Relaxed surfaces of Ti3Ni5 (P4/mmm)

Miller indices refer to the conventional cell with roughly a = 3.1 Å, c = 10.6 Å. A slab's termination, or an adsorbate's site, needn't be the most stable one. Unless it was free, the lattice is the bulk crystal's, which may come from another functional.

A (110) slab (20 Ni and 12 Ti atoms), relaxed in r2SCAN:
32
Lattice="4.3449 0 0 0 10.5666 0 0 0 21.2174" pbc="T T F"
Ti 2.172 3.773 7.27
Ti 2.172 6.794 7.27
Ti 0 0 7.375
Ni 2.172 1.266 7.482
Ni 0 2.642 7.523
Ni 0 5.283 7.53
Ni 0 7.924 7.523
Ni 2.172 9.301 7.482
Ni 2.172 5.283 9.28
Ni 2.172 2.708 9.439
Ni 2.172 7.859 9.439
Ti 2.172 0 9.534
Ni 0 1.277 9.546
Ni 0 9.289 9.546
Ti 0 3.839 9.552
Ti 0 6.728 9.552
Ti 0 0 11.684
Ni 2.172 1.277 11.671
Ti 2.172 3.839 11.665
Ti 2.172 6.728 11.665
Ni 2.172 9.289 11.671
Ni 0 2.708 11.779
Ni 0 7.859 11.779
Ni 0 5.283 11.938
Ni 0 1.266 13.735
Ni 2.172 2.642 13.694
Ni 2.172 5.283 13.687
Ni 2.172 7.924 13.694
Ni 0 9.301 13.735
Ti 2.172 0 13.843
Ti 0 3.773 13.948
Ti 0 6.794 13.948

A (110) slab with Cl added as an adsorbate (1 Cl, 40 Ni and 24 Ti atoms), relaxed in r2SCAN with the first 32 atoms held:
65
Lattice="8.6899 0 0 0 10.5666 0 0 0 21.2174" pbc="T T F"
Ti 2.172 3.773 6.02
Ti 6.517 3.773 6.02
Ti 2.172 6.794 6.02
Ti 6.517 6.794 6.02
Ti 0 0 6.125
Ti 4.345 0 6.125
Ni 2.172 1.266 6.232
Ni 6.517 1.266 6.232
Ni 2.172 9.301 6.232
Ni 6.517 9.301 6.232
Ni 0 2.642 6.273
Ni 4.345 2.642 6.273
Ni 0 5.283 6.28
Ni 4.345 5.283 6.28
Ni 0 7.924 6.273
Ni 4.345 7.924 6.273
Ni 2.172 5.283 8.03
Ni 6.517 5.283 8.03
Ni 2.172 2.708 8.189
Ni 6.517 2.708 8.189
Ni 2.172 7.859 8.189
Ni 6.517 7.859 8.189
Ti 2.172 0 8.284
Ti 6.517 0 8.284
Ni 0 1.277 8.296
Ni 4.345 1.277 8.296
Ti 0 3.839 8.302
Ti 4.345 3.839 8.302
Ti 0 6.728 8.302
Ti 4.345 6.728 8.302
Ni 0 9.289 8.296
Ni 4.345 9.289 8.296
Ti 0.001 0 10.446
Ti 4.345 0 10.424
Ni 2.177 1.278 10.402
Ni 6.514 1.278 10.401
Ti 2.149 3.843 10.407
Ti 6.542 3.843 10.407
Ti 2.149 6.724 10.407
Ti 6.542 6.723 10.407
Ni 2.177 9.288 10.402
Ni 6.514 9.289 10.401
Ni 4.346 2.712 10.509
Ni 4.346 7.855 10.509
Ni 0.001 2.697 10.56
Ni 4.345 5.283 10.623
Ni 0.001 7.87 10.56
Ni 0.001 5.283 10.799
Ni 2.151 2.632 12.422
Ni 6.541 2.631 12.422
Ni 2.229 5.283 12.388
Ni 6.463 5.283 12.387
Ni 2.151 7.934 12.422
Ni 6.541 7.935 12.422
Ni 0.001 1.253 12.516
Ni 4.346 1.271 12.467
Ni 0.001 9.314 12.516
Ni 4.346 9.296 12.467
Ti 2.172 0 12.591
Ti 6.52 0 12.591
Ti 4.347 3.754 12.659
Ti 4.347 6.813 12.659
Ti 0.001 3.768 12.826
Ti 0.001 6.799 12.826
Cl 0.005 5.283 14.742

A (110) slab with OH added as an adsorbate (1 H, 40 Ni, 1 O and 24 Ti atoms), relaxed in r2SCAN with the first 32 atoms held:
66
Lattice="8.6899 0 0 0 10.5666 0 0 0 21.2174" pbc="T T F"
Ti 2.172 3.773 6.02
Ti 6.517 3.773 6.02
Ti 2.172 6.794 6.02
Ti 6.517 6.794 6.02
Ti 0 0 6.125
Ti 4.345 0 6.125
Ni 2.172 1.266 6.232
Ni 6.517 1.266 6.232
Ni 2.172 9.301 6.232
Ni 6.517 9.301 6.232
Ni 0 2.642 6.273
Ni 4.345 2.642 6.273
Ni 0 5.283 6.28
Ni 4.345 5.283 6.28
Ni 0 7.924 6.273
Ni 4.345 7.924 6.273
Ni 2.172 5.283 8.03
Ni 6.517 5.283 8.03
Ni 2.172 2.708 8.189
Ni 6.517 2.708 8.189
Ni 2.172 7.859 8.189
Ni 6.517 7.859 8.189
Ti 2.172 0 8.284
Ti 6.517 0 8.284
Ni 0 1.277 8.296
Ni 4.345 1.277 8.296
Ti 0 3.839 8.302
Ti 4.345 3.839 8.302
Ti 0 6.728 8.302
Ti 4.345 6.728 8.302
Ni 0 9.289 8.296
Ni 4.345 9.289 8.296
Ti 8.685 0 10.425
Ni 2.159 1.278 10.412
Ni 6.515 1.277 10.407
Ti 2.194 3.836 10.406
Ti 6.488 3.839 10.404
Ti 2.194 6.731 10.406
Ti 6.488 6.728 10.404
Ni 2.159 9.288 10.412
Ni 6.515 9.289 10.407
Ti 4.341 0 10.454
Ni 8.682 2.709 10.501
Ni 8.682 7.857 10.501
Ni 4.339 2.694 10.562
Ni 8.683 5.283 10.598
Ni 4.339 7.873 10.562
Ni 4.337 5.283 10.787
Ni 2.22 2.64 12.436
Ni 6.497 2.638 12.428
Ni 2.069 5.283 12.367
Ni 6.612 5.283 12.363
Ni 2.22 7.926 12.436
Ni 6.497 7.928 12.428
Ni 4.359 1.249 12.526
Ni 0.018 1.274 12.465
Ni 0.018 9.293 12.465
Ni 4.359 9.317 12.526
Ti 2.187 0 12.596
Ti 6.525 0 12.593
Ti 0.006 3.758 12.651
Ti 0.006 6.809 12.651
Ti 4.358 3.813 12.836
Ti 4.358 6.754 12.836
O 4.267 5.283 14.23
H 3.515 5.283 14.837

A (110) slab (40 Ni and 24 Ti atoms), relaxed in r2SCAN with the first 32 atoms held:
64
Lattice="8.6899 0 0 0 10.5666 0 0 0 21.2174" pbc="T T F"
Ti 2.172 3.773 6.02
Ti 6.517 3.773 6.02
Ti 2.172 6.794 6.02
Ti 6.517 6.794 6.02
Ti 0 0 6.125
Ti 4.345 0 6.125
Ni 2.172 1.266 6.232
Ni 6.517 1.266 6.232
Ni 2.172 9.301 6.232
Ni 6.517 9.301 6.232
Ni 0 2.642 6.273
Ni 4.345 2.642 6.273
Ni 0 5.283 6.28
Ni 4.345 5.283 6.28
Ni 0 7.924 6.273
Ni 4.345 7.924 6.273
Ni 2.172 5.283 8.03
Ni 6.517 5.283 8.03
Ni 2.172 2.708 8.189
Ni 6.517 2.708 8.189
Ni 2.172 7.859 8.189
Ni 6.517 7.859 8.189
Ti 2.172 0 8.284
Ti 6.517 0 8.284
Ni 0 1.277 8.296
Ni 4.345 1.277 8.296
Ti 0 3.839 8.302
Ti 4.345 3.839 8.302
Ti 0 6.728 8.302
Ti 4.345 6.728 8.302
Ni 0 9.289 8.296
Ni 4.345 9.289 8.296
Ti 0.004 0 10.435
Ti 4.349 0 10.436
Ni 2.177 1.279 10.415
Ni 6.522 1.279 10.415
Ti 2.177 3.842 10.411
Ti 6.517 3.841 10.411
Ti 2.177 6.725 10.411
Ti 6.517 6.725 10.411
Ni 2.177 9.288 10.415
Ni 6.522 9.288 10.415
Ni 0.003 2.705 10.525
Ni 4.348 2.702 10.526
Ni 0.003 7.862 10.525
Ni 4.348 7.864 10.526
Ni 0.003 5.283 10.683
Ni 4.348 5.283 10.7
Ni 2.176 2.64 12.439
Ni 6.519 2.64 12.439
Ni 2.171 5.283 12.433
Ni 6.52 5.283 12.433
Ni 2.176 7.927 12.439
Ni 6.519 7.927 12.439
Ni 0.001 1.266 12.487
Ni 4.346 1.264 12.486
Ni 0.001 9.3 12.487
Ni 4.346 9.303 12.486
Ti 2.173 0 12.593
Ti 6.519 0 12.593
Ti 0.003 3.776 12.694
Ti 4.348 3.772 12.699
Ti 0.003 6.791 12.694
Ti 4.348 6.794 12.699

A (110) slab (40 Ni and 24 Ti atoms), relaxed in HSE06+D4 with the first 32 atoms held:
64
Lattice="8.6899 0 0 0 10.5666 0 0 0 21.2174" pbc="T T F"
Ti 2.172 3.773 6.02
Ti 6.517 3.773 6.02
Ti 2.172 6.794 6.02
Ti 6.517 6.794 6.02
Ti 0 0 6.125
Ti 4.345 0 6.125
Ni 2.172 1.266 6.232
Ni 6.517 1.266 6.232
Ni 2.172 9.301 6.232
Ni 6.517 9.301 6.232
Ni 0 2.642 6.273
Ni 4.345 2.642 6.273
Ni 0 5.283 6.28
Ni 4.345 5.283 6.28
Ni 0 7.924 6.273
Ni 4.345 7.924 6.273
Ni 2.172 5.283 8.03
Ni 6.517 5.283 8.03
Ni 2.172 2.708 8.189
Ni 6.517 2.708 8.189
Ni 2.172 7.859 8.189
Ni 6.517 7.859 8.189
Ti 2.172 0 8.284
Ti 6.517 0 8.284
Ni 0 1.277 8.296
Ni 4.345 1.277 8.296
Ti 0 3.839 8.302
Ti 4.345 3.839 8.302
Ti 0 6.728 8.302
Ti 4.345 6.728 8.302
Ni 0 9.289 8.296
Ni 4.345 9.289 8.296
Ti 0 0 10.4
Ti 4.345 0 10.4
Ni 2.172 1.268 10.39
Ni 6.517 1.268 10.39
Ti 2.172 3.826 10.403
Ti 6.517 3.826 10.403
Ti 2.172 6.741 10.403
Ti 6.517 6.741 10.403
Ni 2.172 9.299 10.39
Ni 6.517 9.299 10.39
Ni 0 2.713 10.477
Ni 4.345 2.713 10.477
Ni 0 7.854 10.477
Ni 4.345 7.854 10.477
Ni 0 5.283 10.648
Ni 4.345 5.283 10.648
Ni 0 1.256 12.433
Ni 4.345 1.256 12.433
Ni 2.172 2.66 12.409
Ni 6.517 2.66 12.409
Ni 2.172 5.283 12.386
Ni 6.517 5.283 12.386
Ni 2.172 7.907 12.409
Ni 6.517 7.907 12.409
Ni 0 9.311 12.433
Ni 4.345 9.311 12.433
Ti 2.172 0 12.499
Ti 6.517 0 12.499
Ti 0 3.774 12.614
Ti 4.345 3.774 12.614
Ti 0 6.793 12.614
Ti 4.345 6.793 12.614

A (110) slab with Cl added as an adsorbate (1 Cl, 40 Ni and 24 Ti atoms), relaxed in HSE06+D4 with the first 32 atoms held:
65
Lattice="8.6899 0 0 0 10.5666 0 0 0 21.2174" pbc="T T F"
Ti 2.172 3.773 6.02
Ti 6.517 3.773 6.02
Ti 2.172 6.794 6.02
Ti 6.517 6.794 6.02
Ti 0 0 6.125
Ti 4.345 0 6.125
Ni 2.172 1.266 6.232
Ni 6.517 1.266 6.232
Ni 2.172 9.301 6.232
Ni 6.517 9.301 6.232
Ni 0 2.642 6.273
Ni 4.345 2.642 6.273
Ni 0 5.283 6.28
Ni 4.345 5.283 6.28
Ni 0 7.924 6.273
Ni 4.345 7.924 6.273
Ni 2.172 5.283 8.03
Ni 6.517 5.283 8.03
Ni 2.172 2.708 8.189
Ni 6.517 2.708 8.189
Ni 2.172 7.859 8.189
Ni 6.517 7.859 8.189
Ti 2.172 0 8.284
Ti 6.517 0 8.284
Ni 0 1.277 8.296
Ni 4.345 1.277 8.296
Ti 0 3.839 8.302
Ti 4.345 3.839 8.302
Ti 0 6.728 8.302
Ti 4.345 6.728 8.302
Ni 0 9.289 8.296
Ni 4.345 9.289 8.296
Ti 0 0 10.404
Ti 4.345 0 10.391
Ni 2.178 1.269 10.379
Ni 6.512 1.269 10.379
Ti 2.143 3.825 10.398
Ti 6.547 3.825 10.398
Ti 2.143 6.742 10.398
Ti 6.547 6.742 10.398
Ni 2.178 9.298 10.379
Ni 6.512 9.298 10.379
Ni 0 2.698 10.483
Ni 4.345 2.717 10.46
Ni 4.345 5.283 10.535
Ni 4.345 7.849 10.46
Ni 0 7.869 10.483
Ni 0 5.283 10.742
Ni 2.232 5.283 12.349
Ni 6.458 5.283 12.349
Ni 4.345 1.263 12.421
Ni 2.164 2.65 12.396
Ni 6.526 2.65 12.396
Ni 2.164 7.917 12.396
Ni 6.526 7.917 12.396
Ni 4.345 9.303 12.421
Ti 2.166 0 12.497
Ti 6.524 0 12.497
Ni 0 1.25 12.452
Ni 0 9.316 12.452
Ti 4.345 3.753 12.57
Ti 4.345 6.814 12.57
Ti 0 3.76 12.708
Ti 0 6.806 12.708
Cl 0 5.283 14.597

A (110) slab with OH added as an adsorbate (1 H, 40 Ni, 1 O and 24 Ti atoms), relaxed in HSE06+D4 with the first 32 atoms held:
66
Lattice="8.6899 0 0 0 10.5666 0 0 0 21.2174" pbc="T T F"
Ti 2.172 3.773 6.02
Ti 6.517 3.773 6.02
Ti 2.172 6.794 6.02
Ti 6.517 6.794 6.02
Ti 0 0 6.125
Ti 4.345 0 6.125
Ni 2.172 1.266 6.232
Ni 6.517 1.266 6.232
Ni 2.172 9.301 6.232
Ni 6.517 9.301 6.232
Ni 0 2.642 6.273
Ni 4.345 2.642 6.273
Ni 0 5.283 6.28
Ni 4.345 5.283 6.28
Ni 0 7.924 6.273
Ni 4.345 7.924 6.273
Ni 2.172 5.283 8.03
Ni 6.517 5.283 8.03
Ni 2.172 2.708 8.189
Ni 6.517 2.708 8.189
Ni 2.172 7.859 8.189
Ni 6.517 7.859 8.189
Ti 2.172 0 8.284
Ti 6.517 0 8.284
Ni 0 1.277 8.296
Ni 4.345 1.277 8.296
Ti 0 3.839 8.302
Ti 4.345 3.839 8.302
Ti 0 6.728 8.302
Ti 4.345 6.728 8.302
Ni 0 9.289 8.296
Ni 4.345 9.289 8.296
Ti 4.338 0 10.412
Ti 8.682 0 10.394
Ni 2.155 1.269 10.384
Ni 6.514 1.269 10.382
Ti 2.193 3.815 10.397
Ti 6.474 3.821 10.394
Ti 6.474 6.746 10.394
Ti 2.193 6.751 10.397
Ni 2.155 9.298 10.384
Ni 6.514 9.298 10.382
Ni 4.333 2.696 10.486
Ni 8.678 2.715 10.453
Ni 8.667 5.283 10.5
Ni 4.333 7.87 10.486
Ni 8.678 7.852 10.453
Ni 4.317 5.283 10.724
Ni 2.028 5.283 12.318
Ni 6.603 5.283 12.319
Ni 8.685 1.264 12.42
Ni 2.185 2.658 12.409
Ni 6.491 2.659 12.401
Ni 2.185 7.909 12.409
Ni 6.491 7.907 12.401
Ni 8.685 9.302 12.42
Ti 2.178 0 12.499
Ti 6.5 0 12.5
Ni 4.339 1.247 12.464
Ni 4.339 9.32 12.464
Ti 8.68 3.759 12.561
Ti 8.68 6.807 12.561
Ti 4.335 3.817 12.724
Ti 4.335 6.75 12.724
O 4.254 5.283 14.105
H 3.458 5.283 14.65
